Relaxed structures: P212121 BaSiO3(001) on P63/mmc K3P(10-11)

5 cells of BaSiO3(001) on 2 of K3P(10-11), with [010] along [1-210]; the film is strained by +1.2% and −2.8% in the plane and +0.8% along its normal. The learned potential PET-MAD placed the film on the substrate, for up to three pairs of terminations. DFT then relaxed up to 6 Å on each side of the interface, with the rest of the substrate held and the rest of the film rigid, and the same atoms of each slab alone.

The interface (30 Ba, 72 K, 90 O, 24 P and 30 Si atoms), relaxed in r2SCAN+rVV10:
246
Lattice="5.6418 0 0 0 22.2003 0 0 0 57.6" pbc="T T F"
K 2.811 4.477 6.905
K 5.632 15.577 6.905
K 0 0.219 7.323
K 5.638 7.735 7.255
K 2.821 11.319 7.323
K 2.817 18.836 7.255
P 2.814 1.785 8.503
P 5.635 12.885 8.503
P 2.813 7.678 8.892
P 5.634 18.778 8.892
K 5.635 2.841 9.61
K 2.814 13.941 9.61
K 0.001 10.049 9.779
K 2.822 21.149 9.779
K 2.82 4.835 10.512
K 5.641 15.935 10.512
K 5.641 6.949 11.089
K 2.82 18.049 11.089
K 2.823 9.302 11.799
K 0.002 20.403 11.799
K 2.819 1.795 11.92
K 5.64 12.895 11.92
P 0 4.018 12.615
P 2.821 15.118 12.615
P 0 9.927 13.346
P 2.821 21.027 13.346
K 0 1.055 14.067
K 2.821 4.735 14.077
K 2.821 12.155 14.067
K 0 15.835 14.077
K 0 6.963 14.798
K 2.821 18.064 14.798
K 2.821 9.132 15.549
K 0 20.232 15.549
K 2.821 0.26 16.27
K 0 3.94 16.28
K 0 11.361 16.27
K 2.821 15.041 16.28
P 2.821 6.169 17.002
P 0 17.269 17.002
P 0 0.977 17.733
P 2.821 12.077 17.733
K 2.821 3.206 18.454
K 0 6.886 18.464
K 0 14.306 18.454
K 2.821 17.986 18.464
K 2.821 9.114 19.186
K 0 20.214 19.186
K 2.821 0.183 19.936
K 0 11.283 19.936
K 0 2.411 20.658
K 2.821 6.091 20.667
K 2.821 13.511 20.658
K 0 17.191 20.667
P 0 8.319 21.389
P 2.821 19.42 21.389
P 2.821 3.128 22.12
P 0 14.228 22.12
K 0 5.356 22.841
K 2.821 16.456 22.841
K 2.821 9.036 22.851
K 0 20.137 22.851
K 2.821 0.164 23.573
K 0 11.265 23.573
K 0 2.333 24.323
K 2.821 13.433 24.323
K 2.821 4.561 25.045
K 0 15.662 25.045
K 0 8.242 25.055
K 2.821 19.342 25.055
P 2.821 10.47 25.776
P 0 21.57 25.776
P 0 5.278 26.507
P 2.821 16.379 26.507
K 2.835 0.118 27.2
K 2.675 7.503 27.23
K 0.159 18.628 27.243
K 0.052 11.18 27.37
K 3.083 13.394 27.957
K 5.478 2.355 28.1
K 2.611 4.464 28.511
K 0.532 15.614 28.874
K 3.191 17.984 29.417
K 0.313 21.642 29.409
K 5.252 6.359 29.479
K 2.478 10.083 29.615
P 2.605 1.594 30.128
P 0.809 12.745 30.312
P 2.338 7.091 30.832
P 0.554 18.874 30.88
K 3.438 20.9 31.469
K 3.708 12.92 31.634
K 1.965 4.116 31.83
K 5.059 8.473 31.989
K 4.857 2.068 32.252
K 4.926 16.442 32.252
O 3.477 3.848 33.983
Ba 1.681 19.325 33.973
O 3.609 21.667 33.961
Ba 2.025 6.405 34.119
O 3.53 8.524 34.133
O 3.539 12.79 34.185
O 3.354 17.134 34.205
O 0.519 3.898 34.343
Ba 1.894 10.696 34.289
Ba 1.944 1.6 34.455
Ba 1.831 14.997 34.538
O 0.547 8.457 34.792
O 0.371 17.191 34.84
Si 4.705 4.22 34.934
O 0.581 21.515 34.963
O 0.546 12.768 35.121
Si 4.668 21.876 35.133
Si 4.67 8.743 35.212
Si 4.495 17.529 35.248
Si 4.628 13.083 35.307
O 4.688 1.33 35.447
O 4.647 5.828 35.406
O 4.607 10.343 35.638
O 4.554 14.724 35.603
O 4.392 19.143 35.573
O 4.506 3.594 36.481
O 4.124 21.387 36.638
O 4.33 8.021 36.67
O 4.154 12.524 36.81
O 4.197 16.949 36.783
Si 4.212 2.018 36.895
Si 4.157 6.382 36.911
O 2.625 1.804 37.076
O 2.591 6.108 37.125
Si 4.091 10.892 37.109
Si 4.077 15.325 37.082
Si 4.073 19.783 37.076
O 2.551 10.53 37.346
O 2.513 15.018 37.281
O 2.6 19.458 37.591
Ba 1.233 21.703 37.846
Ba 1.238 3.992 37.862
Ba 1.223 8.367 37.865
Ba 1.175 12.818 37.937
Ba 1.181 17.332 37.911
O 5.159 1.689 38.144
O 5.143 6.032 38.129
O 5.123 14.99 38.241
O 5.232 19.522 38.157
O 5.156 10.553 38.256
O 2.339 3.834 40.239
O 2.339 8.274 40.239
O 2.339 12.714 40.239
O 2.339 17.154 40.239
O 2.339 21.594 40.239
Ba 4.046 1.528 40.566
Ba 4.046 5.968 40.566
Ba 4.046 10.408 40.566
Ba 4.046 14.848 40.566
Ba 4.046 19.288 40.566
O 5.4 3.791 41.167
O 5.4 8.231 41.167
O 5.4 12.671 41.167
O 5.4 17.111 41.167
O 5.4 21.551 41.167
Si 1.312 3.511 41.424
Si 1.312 7.951 41.424
Si 1.312 12.391 41.424
Si 1.312 16.831 41.424
Si 1.312 21.271 41.424
O 1.423 1.897 41.791
O 1.423 6.337 41.791
O 1.423 10.777 41.791
O 1.423 15.217 41.791
O 1.423 19.657 41.791
O 1.794 4.119 42.898
O 1.794 8.559 42.898
O 1.794 12.999 42.898
O 1.794 17.439 42.898
O 1.794 21.879 42.898
Si 1.902 1.295 43.267
Si 1.902 5.736 43.267
Si 1.902 10.176 43.267
Si 1.902 14.616 43.267
Si 1.902 19.056 43.267
O 3.447 1.624 43.527
O 3.447 6.064 43.527
O 3.447 10.504 43.527
O 3.447 14.944 43.527
O 3.447 19.384 43.527
Ba 4.809 3.77 44.134
Ba 4.809 8.21 44.134
Ba 4.809 12.65 44.134
Ba 4.809 17.09 44.134
Ba 4.809 21.53 44.134
O 0.87 1.576 44.456
O 0.87 6.016 44.456
O 0.87 10.456 44.456
O 0.87 14.896 44.456
O 0.87 19.336 44.456
O 3.713 3.882 46.494
O 3.713 8.322 46.494
O 3.713 12.762 46.494
O 3.713 17.202 46.494
O 3.713 21.642 46.494
Ba 1.99 1.752 46.835
Ba 1.99 6.192 46.835
Ba 1.99 10.632 46.835
Ba 1.99 15.072 46.835
Ba 1.99 19.512 46.835
O 0.635 3.925 47.523
O 0.635 8.365 47.523
O 0.635 12.805 47.523
O 0.635 17.245 47.523
O 0.635 21.685 47.523
Si 4.704 4.218 47.705
Si 4.704 8.658 47.705
Si 4.704 13.098 47.705
Si 4.704 17.538 47.705
Si 4.704 21.978 47.705
O 4.546 1.394 48.025
O 4.546 5.834 48.025
O 4.546 10.274 48.025
O 4.546 14.714 48.025
O 4.546 19.154 48.025
O 4.208 3.612 49.17
O 4.208 8.052 49.17
O 4.208 12.492 49.17
O 4.208 16.933 49.17
O 4.208 21.373 49.17
Si 4.144 1.983 49.551
Si 4.144 6.423 49.551
Si 4.144 10.863 49.551
Si 4.144 15.303 49.551
Si 4.144 19.743 49.551
O 2.593 1.684 49.819
O 2.593 6.124 49.819
O 2.593 10.564 49.819
O 2.593 15.004 49.819
O 2.593 19.445 49.819
Ba 1.187 3.966 50.329
Ba 1.187 8.406 50.329
Ba 1.187 12.847 50.329
Ba 1.187 17.287 50.329
Ba 1.187 21.727 50.329
O 5.284 1.681 50.613
O 5.284 6.122 50.613
O 5.284 10.562 50.613
O 5.284 15.002 50.613
O 5.284 19.442 50.613

The strained slab of P212121 BaSiO3(001) alone (30 Ba, 90 O and 30 Si atoms), relaxed in r2SCAN+rVV10:
150
Lattice="5.6418 0 0 0 22.2003 0 0 0 30.24" pbc="T T F"
O 3.636 3.907 6.842
O 3.636 8.347 6.842
O 3.636 12.787 6.842
O 3.636 17.227 6.842
O 3.636 21.668 6.842
Ba 2.073 1.744 7.153
Ba 2.074 6.184 7.153
Ba 2.073 10.624 7.153
Ba 2.074 15.064 7.153
Ba 2.074 19.504 7.153
O 0.68 3.908 7.66
O 0.68 8.347 7.66
O 0.68 12.788 7.659
O 0.68 17.228 7.66
O 0.68 21.668 7.659
Si 4.767 4.206 7.917
Si 4.767 8.646 7.917
Si 4.767 13.086 7.917
Si 4.767 17.526 7.917
Si 4.767 21.966 7.916
O 4.698 1.395 8.296
O 4.698 5.835 8.296
O 4.698 10.276 8.296
O 4.698 14.716 8.296
O 4.698 19.155 8.296
O 4.357 3.619 9.439
O 4.357 8.059 9.439
O 4.357 12.499 9.439
O 4.357 16.939 9.439
O 4.357 21.38 9.439
Si 4.2 2.002 9.762
Si 4.199 6.442 9.762
Si 4.2 10.882 9.762
Si 4.199 15.322 9.762
Si 4.2 19.762 9.762
O 2.627 1.708 9.942
O 2.627 6.148 9.942
O 2.627 10.589 9.941
O 2.627 15.029 9.942
O 2.627 19.469 9.942
Ba 1.267 3.975 10.633
Ba 1.267 8.415 10.633
Ba 1.267 12.856 10.633
Ba 1.267 17.296 10.633
Ba 1.267 21.736 10.633
O 5.197 1.669 10.971
O 5.197 6.11 10.97
O 5.196 10.549 10.971
O 5.197 14.99 10.971
O 5.197 19.43 10.971
O 2.397 3.848 13.011
O 2.397 8.288 13.011
O 2.397 12.728 13.011
O 2.397 17.168 13.011
O 2.397 21.608 13.011
Ba 4.104 1.542 13.338
Ba 4.104 5.982 13.338
Ba 4.104 10.422 13.338
Ba 4.104 14.862 13.338
Ba 4.104 19.302 13.338
O 5.457 3.805 13.938
O 5.457 8.245 13.938
O 5.457 12.685 13.938
O 5.457 17.125 13.938
O 5.457 21.565 13.938
Si 1.37 3.525 14.195
Si 1.37 7.965 14.195
Si 1.37 12.405 14.195
Si 1.37 16.846 14.195
Si 1.37 21.285 14.195
O 1.48 1.911 14.562
O 1.48 6.351 14.562
O 1.48 10.791 14.562
O 1.48 15.231 14.562
O 1.48 19.671 14.562
O 1.851 4.133 15.669
O 1.851 8.573 15.669
O 1.851 13.013 15.669
O 1.851 17.453 15.669
O 1.851 21.893 15.669
Si 1.96 1.31 16.039
Si 1.96 5.75 16.039
Si 1.96 10.19 16.039
Si 1.96 14.63 16.039
Si 1.96 19.07 16.039
O 3.504 1.638 16.298
O 3.504 6.078 16.298
O 3.504 10.518 16.298
O 3.504 14.958 16.298
O 3.504 19.398 16.298
Ba 4.866 3.784 16.906
Ba 4.866 8.224 16.906
Ba 4.866 12.664 16.906
Ba 4.866 17.104 16.906
Ba 4.866 21.544 16.906
O 0.927 1.59 17.227
O 0.927 6.03 17.227
O 0.927 10.47 17.227
O 0.927 14.91 17.227
O 0.927 19.35 17.227
O 3.77 3.896 19.266
O 3.77 8.336 19.266
O 3.77 12.776 19.266
O 3.77 17.216 19.266
O 3.77 21.657 19.266
Ba 2.047 1.766 19.606
Ba 2.047 6.206 19.606
Ba 2.047 10.646 19.606
Ba 2.047 15.086 19.606
Ba 2.047 19.526 19.606
O 0.692 3.939 20.294
O 0.692 8.379 20.294
O 0.692 12.819 20.294
O 0.692 17.259 20.294
O 0.692 21.699 20.294
Si 4.762 4.232 20.476
Si 4.762 8.672 20.476
Si 4.762 13.112 20.476
Si 4.762 17.552 20.476
Si 4.762 21.992 20.476
O 4.603 1.408 20.796
O 4.603 5.848 20.796
O 4.603 10.289 20.796
O 4.603 14.728 20.796
O 4.603 19.169 20.796
O 4.265 3.626 21.942
O 4.265 8.066 21.942
O 4.265 12.507 21.942
O 4.265 16.947 21.942
O 4.265 21.387 21.942
Si 4.201 1.997 22.323
Si 4.201 6.437 22.323
Si 4.201 10.877 22.323
Si 4.201 15.317 22.323
Si 4.201 19.757 22.323
O 2.65 1.698 22.59
O 2.65 6.138 22.59
O 2.65 10.579 22.59
O 2.65 15.018 22.59
O 2.65 19.459 22.59
Ba 1.244 3.98 23.1
Ba 1.244 8.421 23.1
Ba 1.244 12.861 23.1
Ba 1.244 17.301 23.1
Ba 1.244 21.741 23.1
O 5.341 1.696 23.385
O 5.341 6.136 23.385
O 5.341 10.576 23.385
O 5.341 15.016 23.385
O 5.341 19.456 23.385
